Relaxed structures from a DFT study of NH3 adsorbed on Al/Ir-terminated IrAl(110)

They can include metastable forms and reference structures, such as a clean host or a free molecule. Learned potentials proposed many of the starting structures, and made any amorphous part.

A slab (Al32H3Ir32N), relaxed in rev-vdW-DF2 with the first 32 atoms held:
68
Lattice="10.4141 0 0 -3.4714 9.8185 0 0 0 22.5" pbc="T T F"
Ir 0.868 1.227 6
Al 3.471 1.227 6
Ir 6.075 1.227 6
Al 8.678 1.227 6
Al 0 3.682 6
Ir 2.603 3.682 6
Al 5.207 3.682 6
Ir 7.81 3.682 6
Ir -0.868 6.136 6
Al 1.736 6.136 6
Ir 4.339 6.136 6
Al 6.943 6.136 6
Al -1.736 8.591 6
Ir 0.868 8.591 6
Al 3.471 8.591 6
Ir 6.075 8.591 6
Al 0 0 8.126
Ir 2.603 0 8.126
Al 5.207 0 8.126
Ir 7.81 0 8.126
Ir -0.868 2.455 8.126
Al 1.736 2.455 8.126
Ir 4.339 2.455 8.126
Al 6.943 2.455 8.126
Al -1.736 4.909 8.126
Ir 0.868 4.909 8.126
Al 3.471 4.909 8.126
Ir 6.075 4.909 8.126
Ir -2.603 7.364 8.126
Al 0 7.364 8.126
Ir 2.603 7.364 8.126
Al 5.207 7.364 8.126
Ir 6.075 1.222 10.195
Ir 0.83 1.254 10.217
Ir 2.605 3.684 10.197
Ir 7.846 3.657 10.214
Ir -0.863 6.138 10.195
Ir 4.346 6.132 10.197
Ir 0.865 8.593 10.195
Ir 6.073 8.589 10.197
Al 3.466 1.226 10.275
Al 8.671 1.216 10.309
Al 0.009 3.693 10.309
Al 5.213 3.682 10.275
Al 1.744 6.144 10.27
Al 6.944 6.131 10.276
Al -1.736 8.597 10.274
Al 3.467 8.581 10.27
Ir 2.6 0.002 12.277
Ir 4.34 2.452 12.279
Ir 0.902 4.949 12.29
Ir 6.09 4.897 12.28
Ir -2.6 7.365 12.279
Ir 2.608 7.361 12.285
Ir 4.313 9.773 12.29
Ir -0.855 2.449 12.41
Al 6.913 2.429 12.436
Al -1.723 4.948 12.436
Al 1.771 2.469 12.453
Al 3.497 4.918 12.54
Al 5.207 7.335 12.539
Al 0.009 7.386 12.539
Al 1.717 9.802 12.538
Al 6.94 9.783 12.452
N 9.485 2.536 14.621
H 9.51 1.594 15.022
H 8.635 2.996 14.962
H -0.126 3.07 14.967

A slab (Al32H3Ir32N), relaxed in rev-vdW-DF2 with the first 32 atoms held:
68
Lattice="10.4141 0 0 -3.4714 9.8185 0 0 0 22.5" pbc="T T F"
Ir 0.868 1.227 6
Al 3.471 1.227 6
Ir 6.075 1.227 6
Al 8.678 1.227 6
Al 0 3.682 6
Ir 2.603 3.682 6
Al 5.207 3.682 6
Ir 7.81 3.682 6
Ir -0.868 6.136 6
Al 1.736 6.136 6
Ir 4.339 6.136 6
Al 6.943 6.136 6
Al -1.736 8.591 6
Ir 0.868 8.591 6
Al 3.471 8.591 6
Ir 6.075 8.591 6
Al 0 0 8.126
Ir 2.603 0 8.126
Al 5.207 0 8.126
Ir 7.81 0 8.126
Ir -0.868 2.455 8.126
Al 1.736 2.455 8.126
Ir 4.339 2.455 8.126
Al 6.943 2.455 8.126
Al -1.736 4.909 8.126
Ir 0.868 4.909 8.126
Al 3.471 4.909 8.126
Ir 6.075 4.909 8.126
Ir -2.603 7.364 8.126
Al 0 7.364 8.126
Ir 2.603 7.364 8.126
Al 5.207 7.364 8.126
Ir 0.869 1.229 10.197
Ir 6.076 1.226 10.195
Ir 2.602 3.68 10.197
Ir 7.81 3.683 10.195
Ir -0.869 6.137 10.195
Ir 4.341 6.138 10.2
Ir 0.869 8.591 10.194
Ir 6.074 8.589 10.2
Al 3.465 1.232 10.281
Al 8.679 1.226 10.271
Al 0.007 3.677 10.281
Al 5.206 3.683 10.272
Al 1.737 6.136 10.272
Al 6.943 6.136 10.278
Al -1.737 8.591 10.271
Al 3.471 8.591 10.278
Ir 2.593 0.002 12.274
Ir 7.809 0.004 12.278
Ir -0.862 2.445 12.274
Ir 4.333 2.464 12.274
Ir 0.879 4.906 12.274
Ir 6.076 4.904 12.279
Ir -2.599 7.364 12.278
Ir 2.599 7.363 12.278
Al 0.002 0.004 12.502
Al 5.202 0.003 12.501
Al 6.943 2.454 12.513
Al -1.731 4.906 12.5
Al 3.468 4.905 12.501
Al 0 7.364 12.514
Al 5.207 7.364 12.513
Al 1.737 2.457 12.806
N 1.73 2.42 14.883
H 1.997 1.485 15.215
H 0.797 2.647 15.246
H 2.401 3.095 15.267
